Relaxed structures: P41212 TeO2(101) on P-31m CaSb2O6(11-20)

1 cell of TeO2(101) on 1 of CaSb2O6(11-20), with [010] along [0001]; the film is strained by +4.5% and +1.4% in the plane and −2.6% along its normal. The learned potential PET-MAD placed the film on the substrate, for up to three pairs of terminations. DFT then relaxed up to 6 Å on each side of the interface, with the rest of the substrate held and the rest of the film rigid, and the same atoms of each slab alone.

The strained slab of P41212 TeO2(101) alone (40 O and 20 Te atoms), relaxed in r2SCAN+rVV10:
60
Lattice="4.9894 0 0 0 9.0983 0 0 0 32" pbc="T T F"
Te 2.865 1.526 6.886
O 3.653 3.291 6.878
O 2.104 8.521 6.934
O 3.569 6.05 7.307
Te 4.916 4.772 7.585
O 4.143 0.776 8.039
O 1.565 2.134 8.199
Te 2.538 7.484 8.428
O 1.155 6.209 8.59
O 4.613 4.151 9.347
O 1.022 8.658 9.509
Te 0.448 1.32 9.58
Te 2.96 4.42 10.679
O 2.172 1.669 10.759
O 3.46 6.214 10.925
O 4.055 8.879 11.435
Te 0.151 7.336 11.64
O 4.008 3.489 11.944
O 1.509 4.876 12.179
Te 2.629 1.018 12.477
O 1.583 8.551 12.673
O 0.958 2.095 13.208
Te 0.479 3.932 13.447
O 4.653 6.723 13.376
Te 2.969 6.999 14.617
O 2.162 4.196 14.687
O 3.459 8.834 14.856
O 4.083 2.381 15.402
Te 0.137 0.813 15.591
O 4.008 6.064 15.881
O 1.509 7.451 16.116
Te 2.629 3.594 16.415
O 1.583 2.028 16.61
O 0.958 4.671 17.146
O 4.653 0.201 17.313
Te 0.479 6.508 17.384
Te 2.969 0.476 18.554
O 2.162 6.772 18.624
O 3.459 2.311 18.793
O 4.083 4.956 19.34
Te 0.137 3.389 19.528
O 4.008 8.64 19.819
O 1.509 0.929 20.054
Te 2.629 6.17 20.352
O 1.552 4.617 20.565
O 0.953 7.292 21.053
O 4.671 2.726 21.252
Te 0.463 9.093 21.331
Te 2.934 3.079 22.421
O 3.512 4.846 22.494
O 2.117 0.263 22.655
O 3.629 7.299 23.397
Te 0.031 6.018 23.574
O 4.045 2.259 23.812
O 1.613 3.657 23.947
Te 2.429 8.732 24.426
O 1.067 7.463 24.699
O 1.165 1.125 25.141
Te 0.358 2.888 25.132
O 4.569 4.987 25.073
